Relaxed structures: P4/nmm CaHBr(001) on I-42d CuGaSe2(110)

6 cells of CaHBr(001) on 2 of CuGaSe2(110), with [100] along [1-10]; the film is strained by +3.0% and −4.2% in the plane and +0.6% along its normal. The learned potential PET-MAD placed the film on the substrate, for up to three pairs of terminations. DFT then relaxed up to 6 Å on each side of the interface, with the rest of the substrate held and the rest of the film rigid, and the same atoms of each slab alone.

The interface (36 Br, 36 Ca, 24 Cu, 24 Ga, 36 H and 48 Se atoms), relaxed in r2SCAN+rVV10:
204
Lattice="4.6083 6.4309 0 -8.9742 6.4309 0 0 0 60.48" pbc="T T F"
Se -3.401 2.473 7.101
Se -5.584 8.904 7.101
Se -7.938 5.701 7.442
Se -1.146 5.7 7.442
Cu -1.494 3.41 8.046
Ga -5.898 6.819 8.021
Ga 0.893 6.819 8.021
Cu -3.676 9.841 8.046
Cu -6.474 9.459 9.242
Cu 0.317 9.459 9.242
Ga -2.25 6.434 9.44
Ga 4.541 6.435 9.44
Se 0.098 2.423 9.455
Se -4.485 5.522 9.45
Se 2.306 5.522 9.45
Se -2.085 8.853 9.455
Ga -1.067 3.226 11.41
Se -7.863 5.647 11.43
Se -1.071 5.647 11.43
Cu -5.586 6.423 11.396
Cu 1.205 6.423 11.396
Se -5.537 8.832 11.386
Se 1.254 8.832 11.386
Ga -3.25 9.657 11.41
Cu 0 0 13.389
Se 0.021 2.399 13.404
Ga -4.487 3.215 13.389
Ga 2.304 3.215 13.389
Se -4.448 5.639 13.374
Se 2.343 5.639 13.374
Cu -2.183 6.431 13.389
Se -2.161 8.83 13.404
Se -3.356 2.424 15.382
Cu -1.091 3.215 15.367
Se -1.07 5.615 15.352
Ga -5.579 6.431 15.367
Ga 1.213 6.431 15.367
Se -5.539 8.855 15.382
Cu -3.274 9.646 15.367
Se -3.253 12.045 15.352
Ga 0 0 17.345
Se 0.039 2.424 17.329
Cu -4.487 3.215 17.345
Cu 2.304 3.215 17.345
Ga -2.183 6.431 17.345
Se -2.144 8.855 17.329
Se -4.466 5.615 17.36
Se 2.326 5.615 17.36
Ga -1.091 3.215 19.323
Se -7.843 5.639 19.338
Se -1.052 5.639 19.338
Cu -5.579 6.431 19.323
Cu 1.213 6.431 19.323
Se -5.557 8.83 19.307
Se 1.234 8.83 19.307
Ga -3.274 9.646 19.323
Cu 0 0 21.301
Se 0.021 2.399 21.316
Ga -4.487 3.215 21.301
Ga 2.304 3.215 21.301
Se -4.448 5.639 21.285
Se 2.343 5.639 21.285
Cu -2.183 6.431 21.301
Se -2.161 8.83 21.316
Se -3.356 2.424 23.294
Cu -1.091 3.215 23.278
Se -1.07 5.615 23.263
Ga -5.579 6.431 23.278
Ga 1.213 6.431 23.278
Se -5.539 8.855 23.294
Cu -3.274 9.646 23.278
Se -3.253 12.045 23.263
Se 0.031 2.421 25.228
Ga -2.181 6.446 25.241
Se -2.177 8.868 25.245
Se -4.464 5.622 25.29
Se 2.357 5.59 25.259
Ga -8.946 6.432 25.26
Cu -6.669 9.612 25.29
Cu 0.09 9.649 25.252
Ga -1.16 3.203 27.206
Se -7.786 5.63 27.238
Se -1.001 5.623 27.182
Se -5.578 8.731 27.247
Se 1.213 8.717 27.161
Cu 1.352 6.254 27.34
Ga -3.326 9.632 27.265
Cu -5.425 6.263 27.434
Cu 4.213 6.627 28.647
Ga -4.747 3.52 28.686
Ga 1.966 3.605 28.655
Cu -2.519 6.58 28.679
Se -0.077 2.481 29.223
Se -2.192 8.855 29.245
Se -4.457 5.648 29.515
Se 2.239 5.743 29.464
Br 0.966 8.945 32.144
Br -1.324 5.742 32.175
Br 1.68 3.553 32.339
Br 4.005 6.819 32.343
Br -4.343 7.926 32.286
Br -2.064 11.111 32.318
Ca -3.984 5.208 33.545
Ca -0.992 3.065 33.587
Ca 1.312 6.275 33.565
Ca -1.68 8.418 33.578
Ca -6.965 7.342 33.676
Ca -4.66 10.56 33.679
H 0.492 2 34.928
H -2.496 4.136 34.864
H 0.153 4.675 34.869
H 2.791 5.216 34.913
H -5.449 6.26 34.912
H -2.823 6.804 34.861
H -0.179 7.347 34.87
H 2.449 7.893 34.866
H -5.814 8.95 34.929
H -3.154 9.473 34.926
H -0.511 10.017 34.86
H -3.514 12.168 34.934
Ca 1.65 3.601 36.202
Ca -1.335 5.74 36.179
Ca 3.952 6.819 36.199
Ca -4.314 7.873 36.206
Ca 0.969 8.955 36.185
Ca -2.007 11.09 36.199
Br -0.989 3.059 37.506
Br -3.981 5.202 37.506
Br 1.315 6.274 37.506
Br -6.972 7.346 37.506
Br -1.677 8.418 37.506
Br -4.668 10.561 37.506
Br 1.664 3.593 40.187
Br -1.327 5.737 40.187
Br 3.968 6.809 40.187
Br -4.319 7.88 40.187
Br 0.977 8.952 40.187
Br -2.015 11.096 40.187
Ca -0.985 3.057 41.509
Ca -3.976 5.2 41.509
Ca 1.319 6.272 41.509
Ca -6.968 7.344 41.509
Ca -1.672 8.416 41.509
Ca -4.663 10.559 41.509
H 0.51 1.982 42.822
H -2.481 4.125 42.822
H 0.164 4.667 42.801
H 2.814 5.197 42.822
H -5.473 6.269 42.822
H -2.828 6.811 42.801
H -0.177 7.341 42.822
H 2.468 7.882 42.801
H -5.819 8.954 42.801
H -3.168 9.484 42.822
H -0.524 10.026 42.801
H -3.515 12.17 42.801
Ca 1.658 3.594 44.114
Ca -1.333 5.738 44.114
Ca 3.963 6.81 44.114
Ca -4.324 7.882 44.114
Ca 0.971 8.953 44.114
Ca -2.02 11.097 44.114
Br -0.989 3.059 45.435
Br -3.981 5.202 45.435
Br 1.315 6.274 45.435
Br -6.972 7.346 45.435
Br -1.677 8.418 45.435
Br -4.668 10.561 45.435
Br 1.664 3.593 48.117
Br -1.327 5.737 48.117
Br 3.968 6.809 48.117
Br -4.319 7.88 48.117
Br 0.977 8.952 48.117
Br -2.015 11.096 48.117
Ca -0.991 3.058 49.425
Ca -3.982 5.201 49.425
Ca 1.314 6.273 49.425
Ca -6.973 7.345 49.425
Ca -1.678 8.417 49.425
Ca -4.669 10.56 49.425
H 0.506 1.986 50.738
H -2.485 4.13 50.738
H 0.166 4.669 50.721
H 2.81 5.202 50.738
H -5.477 6.273 50.738
H -2.825 6.813 50.721
H -0.181 7.345 50.738
H 2.47 7.884 50.721
H -5.817 8.956 50.721
H -3.173 9.489 50.738
H -0.521 10.028 50.721
H -3.513 12.172 50.721
Ca 1.661 3.599 52.025
Ca -1.33 5.742 52.025
Ca 3.965 6.814 52.025
Ca -4.322 7.886 52.025
Ca 0.974 8.958 52.025
Ca -2.018 11.102 52.025
Br -0.987 3.065 53.388
Br -3.978 5.208 53.388
Br 1.318 6.28 53.388
Br -6.969 7.352 53.388
Br -1.674 8.424 53.388
Br -4.665 10.567 53.388

The strained slab of P4/nmm CaHBr(001) alone (36 Br, 36 Ca and 36 H atoms), relaxed in r2SCAN+rVV10:
108
Lattice="4.6083 6.4309 0 -8.9742 6.4309 0 0 0 34.56" pbc="T T F"
Br 1.656 3.593 6.702
Br -1.336 5.736 6.702
Br 3.96 6.808 6.702
Br -4.327 7.88 6.702
Br 0.969 8.952 6.702
Br -2.023 11.095 6.702
Ca -0.992 3.056 8.063
Ca -3.984 5.2 8.063
Ca 1.312 6.272 8.063
Ca -6.975 7.344 8.063
Ca -1.679 8.415 8.063
Ca -4.671 10.559 8.063
H 0.504 1.982 9.369
H -2.487 4.125 9.369
H 0.159 4.662 9.352
H 2.808 5.197 9.369
H -5.478 6.269 9.369
H -2.832 6.805 9.352
H -0.183 7.341 9.369
H 2.463 7.877 9.352
H -5.824 8.949 9.352
H -3.174 9.485 9.369
H -0.528 10.021 9.352
H -3.519 12.164 9.352
Ca 1.656 3.591 10.666
Ca -1.335 5.734 10.666
Ca 3.96 6.806 10.666
Ca -4.327 7.878 10.666
Ca 0.969 8.95 10.666
Ca -2.023 11.093 10.666
Br -0.99 3.053 11.976
Br -3.982 5.196 11.976
Br 1.314 6.268 11.976
Br -6.973 7.34 11.976
Br -1.677 8.412 11.976
Br -4.669 10.556 11.976
Br 1.663 3.587 14.657
Br -1.328 5.731 14.657
Br 3.967 6.803 14.657
Br -4.319 7.875 14.657
Br 0.976 8.946 14.657
Br -2.015 11.09 14.657
Ca -0.985 3.051 15.979
Ca -3.977 5.194 15.979
Ca 1.319 6.266 15.979
Ca -6.968 7.338 15.979
Ca -1.673 8.41 15.979
Ca -4.664 10.554 15.979
H 0.509 1.976 17.292
H -2.482 4.12 17.292
H 0.163 4.661 17.271
H 2.814 5.191 17.292
H -5.473 6.263 17.292
H -2.829 6.805 17.271
H -0.178 7.335 17.292
H 2.467 7.877 17.271
H -5.82 8.948 17.271
H -3.169 9.479 17.292
H -0.524 10.02 17.271
H -3.516 12.164 17.271
Ca 1.658 3.589 18.584
Ca -1.334 5.732 18.584
Ca 3.962 6.804 18.584
Ca -4.325 7.876 18.584
Ca 0.971 8.948 18.584
Ca -2.021 11.091 18.584
Br -0.99 3.053 19.905
Br -3.982 5.196 19.905
Br 1.314 6.268 19.905
Br -6.973 7.34 19.905
Br -1.677 8.412 19.905
Br -4.669 10.556 19.905
Br 1.663 3.587 22.587
Br -1.328 5.731 22.587
Br 3.967 6.803 22.587
Br -4.319 7.875 22.587
Br 0.976 8.946 22.587
Br -2.015 11.09 22.587
Ca -0.991 3.052 23.895
Ca -3.983 5.196 23.895
Ca 1.313 6.267 23.895
Ca -6.974 7.339 23.895
Ca -1.679 8.411 23.895
Ca -4.67 10.555 23.895
H 0.505 1.98 25.208
H -2.486 4.124 25.208
H 0.165 4.663 25.191
H 2.809 5.196 25.208
H -5.478 6.268 25.208
H -2.826 6.807 25.191
H -0.182 7.339 25.208
H 2.469 7.879 25.191
H -5.817 8.95 25.191
H -3.173 9.483 25.208
H -0.522 10.022 25.191
H -3.513 12.166 25.191
Ca 1.66 3.593 26.495
Ca -1.331 5.737 26.495
Ca 3.965 6.809 26.495
Ca -4.322 7.88 26.495
Ca 0.973 8.952 26.495
Ca -2.018 11.096 26.495
Br -0.987 3.059 27.858
Br -3.979 5.203 27.858
Br 1.317 6.274 27.858
Br -6.97 7.346 27.858
Br -1.674 8.418 27.858
Br -4.666 10.562 27.858
